Relaxed structures: amorphous Al64Hf29Zr7 oxide

A learned potential made each cell by melting and quenching, and DFT then relaxed it at 0 K.

A cell of the glass, with its volume free (Al24Hf11O64Zr3), relaxed in r2SCAN+rVV10:
102
Lattice="10.5372 0 0 0 10.5372 0 0 0 10.5372" pbc="T T T"
Al 3.549 9.66 0.049
Zr 8.956 1.295 0.24
Al 1.835 4.795 0.212
O 5.698 6.136 0.219
O 3.541 0.869 0.593
O 7.446 10.418 0.576
O 0.409 1.144 0.729
O 3.135 3.311 0.744
O 7.645 4.415 0.892
Hf 9.457 5.469 1.111
O 0.422 4.051 1.217
Hf 1.374 7.751 1.28
O 2.467 5.942 1.502
O 2.673 9.316 1.59
O 7.99 7.179 1.675
Al 6.269 6.731 1.773
O 10.401 9.243 1.933
O 8.225 1.791 2.136
O 5.732 2.457 2.248
Hf 3.749 2.009 2.298
O 10.412 6.743 2.353
Zr 6.656 0.423 2.462
Al 9.045 8.234 2.692
O 1.799 2.183 2.788
Hf 7.311 3.706 2.763
O 5.135 7.706 2.771
O 4.587 0.176 2.871
Hf 0.547 0.502 2.949
Al 0.417 3.488 2.913
O 9.197 4.537 2.958
O 6.277 5.437 3.055
Al 2.32 5.892 3.221
O 2.075 7.632 3.34
O 7.753 9.469 3.277
Hf 3.609 8.996 3.388
O 1.078 4.842 3.801
O 10.184 2.269 3.977
O 1.902 10.096 4.116
O 3.628 5.399 4.187
Al 10.166 5.951 4.235
O 9.44 7.656 4.348
O 9.907 10.279 4.355
O 4.037 2.535 4.531
O 6.452 0.702 4.602
Hf 5.416 6.487 4.622
O 7.449 3.372 4.82
O 4.379 8.249 5.185
Al 9.198 2.908 5.32
Al 3.648 4.067 5.33
Zr 0.527 8.792 5.261
Hf 8.072 10.122 5.304
Al 5.12 1.471 5.442
O 9.513 4.766 5.395
O 0.906 6.767 5.515
O 6.959 6.686 5.722
O 5.12 4.831 5.954
O 8.512 1.374 6.257
Al 6.574 3.939 6.261
O 4.131 0.299 6.378
O 2.313 4.216 6.498
O 6.701 9.111 6.492
Al 4.929 9.203 6.577
O 9.485 9.292 6.587
O 5.753 2.437 6.785
Al 1.721 5.899 6.768
O 1.763 9.395 6.83
O 9.985 3.108 7.097
Al 9.249 5.069 7.065
Al 2.587 0.342 7.336
Al 7.354 7.498 7.292
O 7.655 4.401 7.545
O 9.009 6.794 7.473
O 1.533 1.666 7.715
Al 1.135 3.42 7.671
O 0.394 5.288 7.815
O 2.63 6.901 7.788
Al 9.046 1.804 7.9
O 4.262 8.674 8.054
O 6.157 6.56 8.329
Al 9.423 9.261 8.326
Al 2.098 8.5 8.398
Al 5.469 1.971 8.464
O 6.191 0.492 8.773
O 3.757 2.252 8.832
O 7.819 8.674 8.83
O 9.525 0.385 8.874
Al 10.234 6.597 8.897
O 0.278 8.3 8.863
O 2.523 10.3 9.103
Hf 4.393 7.025 9.292
O 8.501 2.606 9.407
O 1.382 3.516 9.429
O 5.784 3.447 9.461
Hf 7.032 5.033 9.534
O 3.381 5.244 9.612
O 8.883 5.75 9.696
Al 6.607 9.652 9.71
Al 4.088 3.696 9.833
Hf 2.007 1.651 9.954
O 2.699 8.042 10.094
O 0.627 6.25 10.42
O 5.173 8.89 10.458

A cell of the glass, with its volume free (Al24Hf11O62Zr2), relaxed in r2SCAN+rVV10:
99
Lattice="10.5425 0 0 0 10.5425 0 0 0 10.5425" pbc="T T T"
Al 1.561 0.861 0.003
Hf 1.071 3.745 0.094
Al 8.018 7.318 0.073
O 3.068 10.466 0.105
O 9.679 3.589 0.189
O 0.596 10.228 0.926
O 6.077 0.301 0.977
O 4.891 2.499 0.983
O 2.937 4.698 0.976
O 8.742 10.101 1.051
O 1.919 2.157 1.187
Al 7.068 9.408 1.264
O 1.335 7.095 1.501
Hf 2.269 8.847 1.539
O 3.883 7.443 1.664
O 8.006 7.781 1.748
Al 9.081 3.315 1.789
Al 4.175 3.846 1.792
Al 6.138 1.7 1.996
O 7.353 2.919 2.096
O 0.691 4.295 2.087
Al 9.879 10.519 2.331
O 5.408 4.922 2.387
O 10.011 1.886 2.535
Al 1.282 5.855 2.701
O 6.064 8.911 2.745
O 8.769 4.723 2.894
Al 7.018 4.55 3.073
O 0.532 9.261 3.141
O 3.17 9.995 3.062
Zr 1.529 2.687 3.15
O 3.515 3.158 3.305
Al 7.395 7.839 3.362
Zr 4.562 6.715 3.488
O 5.479 1.239 3.563
O 2.745 5.898 3.693
O 8.785 0.1 3.81
O 0.022 6.357 3.837
Al 4.948 9.976 3.863
O 6.692 6.362 4.001
Al 10.365 8.018 4.193
O 1.008 1.102 4.314
Al 9.831 4.792 4.346
Al 9.727 1.428 4.482
O 1.127 4.162 4.537
O 8.653 8.186 4.505
O 6.762 3.824 4.719
O 4.127 8.317 4.672
Hf 5.026 2.874 4.826
O 9.451 3.064 4.904
Hf 2.072 10.042 4.863
O 4.63 5.037 5.117
O 6.246 9.613 5.094
Al 2.791 4.74 5.159
O 1.063 8.351 5.418
O 3.884 0.14 5.524
O 8.813 5.23 5.842
Hf 8.164 9.762 5.799
O 3.191 3.068 5.869
O 9.536 0.717 6.124
Hf 6.685 5.596 6.079
O 2.252 5.692 6.544
O 5.504 1.989 6.584
Al 9.214 3.635 6.558
O 5.614 7.149 6.614
Hf 4.984 8.983 6.619
Al 1.65 7.35 6.721
O 1.659 0.673 6.828
O 9.261 8.72 6.999
Hf 3.464 1.55 7.14
O 2.866 8.439 7.327
O 0.227 3.563 7.384
O 6.781 9.728 7.424
O 8.392 2.513 7.576
O 0.266 6.618 7.616
Al 1.093 5.036 7.727
Al 6.67 2.543 7.814
O 6.332 4.309 7.767
Hf 10.445 1.188 7.894
O 7.723 6.446 7.897
Al 9.242 7.34 8.001
O 4.143 10.324 8.309
Al 2.618 9.412 8.821
O 3.718 2.354 8.937
O 9.038 0.162 9.025
Al 6.496 5.653 8.994
O 0.932 10.121 9.044
Al 7.325 10.237 8.986
O 6.453 1.29 9.078
O 1.763 5.162 9.335
O 0.967 2.075 9.417
O 4.849 6.127 9.407
O 9.46 7.924 9.732
O 2.485 8.157 10.033
Hf 4.68 1.072 10.074
O 6.988 8.831 10.094
Al 9.932 9.627 10.156
Hf 3.25 6.352 10.407
O 7.4 5.746 10.451

A cell of the glass, with its volume free (Al24Hf11O64Zr3), relaxed in r2SCAN+rVV10:
102
Lattice="10.4497 0 0 0 10.4497 0 0 0 10.4497" pbc="T T T"
O 2.701 5.829 0.136
O 0.06 7.067 0.242
Al 7.276 2.666 0.255
O 1.221 9.739 0.34
O 3.952 8.191 0.409
O 9.14 9.126 0.694
Hf 9.97 0.644 0.776
O 7.752 6.277 0.758
O 3.6 3.538 1.05
O 0.666 4.62 1.1
Al 9.05 7.431 1.248
Hf 4.621 1.744 1.303
Al 1.36 6.307 1.261
Al 3.995 5.279 1.417
Al 7.367 9.662 1.454
O 8.467 3.413 1.567
Hf 2.796 9.357 1.607
O 6.189 2.954 1.763
O 5.771 0.027 1.899
Al 10.041 3.756 2.122
O 8.452 0.472 2.235
O 3.004 0.873 2.234
O 0.112 2.115 2.214
Al 6.758 6.467 2.246
O 1.642 7.781 2.206
O 7.416 8.107 2.407
O 5.09 6.133 2.626
O 2.62 5.579 2.667
O 0.895 10.018 2.83
O 9.713 6.971 2.869
Al 7.366 3.382 2.992
O 7.472 5.186 3.358
O 3.76 8.882 3.442
Hf 1.406 1.358 3.492
O 10.165 4.554 3.733
O 4.99 1.845 3.79
O 2.487 3.088 3.859
Hf 0.505 8.348 3.861
Hf 5.315 10.277 3.895
Al 8.69 0.609 3.965
Al 8.97 5.848 4.057
O 7.963 2.406 4.365
Hf 1.75 4.88 4.353
Zr 4.297 7.062 4.385
O 9.275 9.276 4.401
O 5.944 8.279 4.599
O 7.181 10.361 4.596
O 10.225 1.204 4.799
Al 3.702 2.262 4.858
O 2.618 0.834 5.014
O 1.247 6.82 4.983
Al 7.722 8.593 4.953
O 3.491 5.333 5.331
O 8.501 6.895 5.385
O 4.763 10.365 5.853
O 1.062 9.377 6.007
O 1.102 3.973 6.113
O 3.364 8.243 6.093
Al 2.923 10.004 6.145
Al 8.115 2.224 6.162
O 5.354 6.657 6.213
Al 0.033 0.407 6.371
O 3.633 2.79 6.506
O 7.477 8.644 6.807
O 8.79 0.721 6.914
O 8.725 3.795 6.886
Al 4.357 5.392 6.917
Hf 5.428 8.68 6.853
O 6.648 2.409 7.095
Zr 1.659 7.336 7.07
Al 2.002 2.919 7.326
Al 10.302 4.536 7.261
O 10.247 6.297 7.304
Al 8.544 7.121 7.299
O 1.093 1.386 7.373
O 3.344 0.077 7.791
Al 7.088 4.111 7.792
O 5.319 4.327 7.856
Zr 4.904 1.758 8.045
O 3.116 6.162 7.992
O 7.457 5.973 8.132
O 5.941 10.344 8.237
O 0.951 3.994 8.525
O 4.883 8 8.641
O 9.065 8.271 8.603
O 1.502 8.545 8.592
Hf 8.067 10.076 8.682
O 2.997 2.46 8.867
Hf 1.875 0.442 9.132
O 10.157 10.403 9.129
O 7.429 3.972 9.553
Al 3.915 6.815 9.611
Al 0.047 8.606 9.716
Al 6.885 5.643 9.813
Al 5.045 9.382 9.814
O 5.647 2.023 9.948
O 8.265 1.236 10.158
Hf 1.943 3.657 10.236
O 6.773 9.289 10.264
O 3.787 0.191 10.36
O 1.037 1.887 10.4
O 5.206 5.775 10.421

A cell of the glass, with its volume free (Al24Hf11O62Zr2), relaxed in r2SCAN+rVV10:
99
Lattice="10.2952 0 0 0 10.2952 0 0 0 10.2952" pbc="T T T"
O 3.427 8.924 0.035
Al 6.02 3.635 0.12
Hf 3.495 6.888 0.238
O 6.375 1.979 0.354
O 9.64 3.327 0.503
O 9.487 8.313 0.495
O 1.949 2.543 0.612
Hf 7.516 7.685 0.828
O 0.857 0.265 1.007
O 3.98 0.998 1.035
O 1.565 7.343 1.047
Al 4.831 9.51 0.955
Al 2.669 4.081 1.235
O 7.526 9.748 1.185
Al 9.491 9.96 1.231
O 8.203 5.802 1.306
O 5.276 7.724 1.325
O 4.969 4.004 1.427
Al 2.25 1.085 1.582
O 3.397 5.738 2.026
Al 10.168 3.455 2.182
O 1.143 4.689 2.175
O 5.369 9.872 2.645
Zr 1.7 6.604 2.864
O 7.471 7.797 2.929
Al 7.279 10.121 2.948
O 9.08 0.019 2.989
O 0.553 2.072 3.031
O 3.224 3.216 2.955
O 6.846 1.559 3.061
O 8.776 3.955 3.142
Al 4.525 4.641 3.061
Hf 4.79 1.604 3.204
O 2.787 0.844 3.264
O 9.999 6.902 3.256
O 5.891 5.834 3.371
Zr 8.182 5.945 3.491
Hf 5.489 7.897 3.65
O 3.483 8.174 3.779
O 0.975 9.327 3.912
Al 1.953 2.486 4.054
O 5.456 3.375 4.147
Al 10.196 0.641 4.278
Hf 7.498 2.884 4.409
O 6.813 9.434 4.568
Al 0.118 7.976 4.713
O 3.837 5.299 4.758
Hf 2.735 9.733 4.835
O 1.491 6.826 5.03
O 4.442 0.642 5.112
O 1.499 3.874 5.101
O 7.405 4.808 5.132
O 9.203 1.985 5.193
Al 5.619 5.291 5.258
O 1.369 1.347 5.361
O 5.91 7.079 5.542
O 8.941 7.257 5.509
Al 2.297 5.375 5.694
Al 7.978 8.79 5.68
O 9.577 9.63 5.678
O 6.796 1.662 5.911
Hf 0.24 3.052 6.512
O 1.834 9.249 6.573
Hf 5.591 0.265 6.887
O 0.314 5.274 6.965
Al 8.162 1.666 7.059
O 5.613 4.817 7.078
O 7.06 9.068 7.11
O 8.545 3.401 7.216
Al 9.472 6.633 7.196
O 4.51 8.734 7.164
O 2.796 5.013 7.347
Al 0.236 9.769 7.329
O 7.833 6.178 7.54
O 9.804 1.174 7.576
Al 7.305 4.541 7.662
Hf 6.023 7.326 7.664
O 10.011 8.131 8.018
O 4.042 0.818 8.16
O 7.012 1.127 8.258
Al 4.207 4.713 8.329
O 0.989 3.224 8.379
Hf 2.941 9.247 8.369
Al 1.38 5.035 8.551
O 1.286 0.031 8.767
O 2.074 7.373 8.89
O 4.707 6.321 8.97
O 4.764 3.256 9.163
O 6.944 7.724 9.337
O 7.331 4.406 9.476
O 10.187 5.793 9.476
Al 4.801 1.46 9.695
Hf 0.425 1.682 9.665
Al 0.458 7.543 9.784
O 5.651 10.085 9.809
O 2.665 4.962 9.914
Al 7.25 0.595 9.989
O 9.007 0.771 10.135
Al 8.895 4.832 10.288

A cell of the glass, with its volume free (Al24Hf10O62Zr3), relaxed in r2SCAN+rVV10:
99
Lattice="10.4505 0 0 0 10.4505 0 0 0 10.4505" pbc="T T T"
Al 7.701 6.16 0.046
O 2.591 10.266 0.004
Zr 3.405 3.66 0.131
O 1.125 4.431 0.124
Al 4.318 0.162 0.432
Al 7.003 3.281 0.448
Al 4.425 7.25 0.372
O 1.027 2.057 0.465
O 6.073 6.663 0.453
O 10.143 9.982 0.484
O 9.194 7.074 0.666
Al 1.192 0.382 0.84
O 5.278 3.959 1.01
Hf 8.222 0.559 1.078
O 7.6 4.789 1.122
O 4.628 8.89 1.062
O 6.715 1.896 1.536
O 7.226 9.459 1.64
O 1.232 6.568 1.811
Al 5.83 5.45 1.974
O 4.23 0.755 2.076
O 3.035 3.253 2.051
O 4.2 6.578 2.074
Al 10.055 7.088 2.313
O 9.62 1.274 2.436
Hf 1.113 2.806 2.554
O 1.557 0.539 2.664
Hf 5.117 2.472 2.837
O 10.233 4.167 2.764
Al 2.64 6.989 2.827
Hf 5.872 8.469 2.759
O 9.96 8.726 2.956
O 6.719 6.615 3.068
Al 10.373 10.384 3.261
O 2.756 8.683 3.371
Al 3.269 0.094 3.509
O 5.379 4.407 3.517
O 9.404 6.527 3.825
Al 9.423 4.83 4.152
O 7.235 9.161 4.153
O 4.834 9.74 4.155
O 3.858 1.745 4.252
O 1.781 3.301 4.366
O 7.835 4.278 4.446
O 2.299 6.301 4.359
O 6.474 1.715 4.474
O 4.924 7.174 4.753
Hf 6.22 5.67 4.926
Hf 8.895 8.284 4.916
O 9.853 10.36 4.899
Al 1.767 4.899 5.147
Hf 3.486 8.36 5.32
O 2.432 10.402 5.333
Al 7.277 2.94 5.447
O 0.033 4.694 5.65
Hf 6.311 10.352 5.556
Hf 2.925 2.28 5.907
O 7.716 6.751 5.965
O 0.095 8.214 6.098
O 8.715 2.574 6.374
O 6.235 4.017 6.402
O 2.775 4.396 6.525
O 7.89 9.371 6.468
Zr 0.637 10.373 6.461
O 1.027 1.969 6.563
Al 10.29 3.275 6.7
O 4.909 9.249 6.681
O 2.582 7.294 6.76
O 6.628 1.155 7.295
O 4.05 1.767 7.334
O 5.385 6.183 7.374
Al 7.063 6.829 7.592
Al 0.816 7.607 7.568
O 9.61 0.345 7.809
Hf 3.316 5.841 7.966
O 1.559 9.264 7.96
Al 6 4.469 8.113
Al 8.359 9.434 8.179
Zr 8.334 1.849 8.352
O 10.032 3.283 8.421
Al 5.287 8.951 8.362
O 1.278 6.16 8.533
O 6.903 8.281 8.548
Al 5.238 1.583 8.575
O 9.579 8.137 8.57
O 4.351 4.242 8.73
O 7.458 5.547 8.785
O 6.536 2.951 9.109
O 3.955 7.984 9.111
O 5.174 10.385 9.305
Al 2.459 8.941 9.374
O 7.907 0.155 9.532
O 4.193 1.923 10.108
Al 10.398 3.212 10.117
O 3.246 5.912 10.221
Al 10.046 8.389 10.226
O 1.301 7.955 10.255
O 8.733 2.55 10.432
Al 1.466 6.154 10.428

A cell of the glass, with its volume free (Al24Hf11O64Zr3), relaxed in r2SCAN+rVV10:
102
Lattice="10.478 0 0 0 10.478 0 0 0 10.478" pbc="T T T"
Al 5.327 6.552 0.242
O 5.764 9.919 0.249
O 5.437 4.8 0.351
O 3.609 0.878 0.498
Al 1.956 1.477 0.627
O 9.682 2.861 0.76
Al 0.729 3.87 0.877
Al 1.991 6.557 1.073
O 3.714 7.086 1.084
Hf 7.463 9.015 1.1
Al 0.389 9.271 1.116
O 8.672 7.224 1.209
O 6.824 2.918 1.254
Hf 5.369 1.376 1.554
O 0.808 7.677 1.702
O 1.583 10.397 1.681
O 1.813 4.974 1.783
O 7.518 0.672 1.955
Al 8.421 2.487 1.988
O 4.312 3 2.056
O 5.964 6.622 2.085
O 1.565 2.551 2.159
O 9.431 9.322 2.259
Hf 5.904 4.388 2.468
O 8.203 4.275 2.61
Al 9.72 7.432 2.649
Al 2.913 3.873 2.745
Al 4.188 6.994 2.803
O 4.357 0.042 2.986
O 6.767 8.939 3.015
Al 2.645 9.918 3.076
O 9.503 1.68 3.209
O 4.08 5.226 3.183
Al 8.672 0.11 3.375
O 2.908 8.178 3.43
O 10.458 6.112 3.585
O 6.284 2.692 3.651
Al 6.692 7.236 3.668
O 8.416 7.167 3.922
Hf 0.832 2.118 4.148
Hf 8.745 5.095 4.259
O 5.038 7.615 4.282
O 1.748 0.232 4.422
O 2.617 3.199 4.427
O 6.612 5.494 4.397
O 7.35 0.362 4.636
O 10.327 3.809 4.58
Hf 5.498 9.748 4.55
O 9.713 10.067 4.889
Al 0.693 6.391 5.139
O 2.284 5.703 5.169
O 1.122 8.098 5.331
Zr 6.618 2.254 5.514
O 5.024 0.971 5.624
Hf 3.192 7.51 5.556
O 8.136 3.731 5.847
Al 0.819 9.795 5.766
O 6.729 8.619 5.894
Hf 3.313 4.158 6.101
Al 6.057 5.306 6.073
O 4.063 9.241 6.061
O 0.413 2.138 6.304
O 5.351 3.714 6.255
Hf 8.265 9.874 6.287
Al 9.871 3.668 6.364
O 10.192 5.595 6.392
O 4.489 6.1 6.404
Al 3.823 0.441 6.851
O 7.513 1.044 7.109
O 3.251 2.21 7.139
O 2.012 10.403 7.091
O 7.054 6.118 7.235
O 10.138 9.57 7.44
O 2.073 7.24 7.476
O 2.031 4.417 7.618
Zr 6.204 7.697 7.822
Zr 1.516 2.392 8.124
O 7.653 9.103 8.126
O 10.114 3.709 8.173
O 4.965 10.466 8.249
Hf 0.559 5.763 8.381
Al 1.34 9.789 8.64
O 9.403 7.073 8.833
Al 2.986 7.418 8.938
Al 9.289 8.869 8.921
Hf 6.949 0.675 9.055
O 4.665 7.044 9.058
O 7.892 2.403 9.294
O 2.895 9.119 9.376
O 1.287 0.859 9.481
Al 9.132 3.608 9.68
O 7.776 4.77 9.79
O 1.887 6.408 9.823
Al 4.219 10.194 9.833
O 5.577 1.959 9.907
O 0.305 9.016 9.877
O 1.754 3.082 10.143
Al 6.498 3.515 10.085
O 6.87 7.402 10.051
O 8.444 10.034 10.125
Al 8.492 6.316 10.183
O 10.231 5.086 10.27
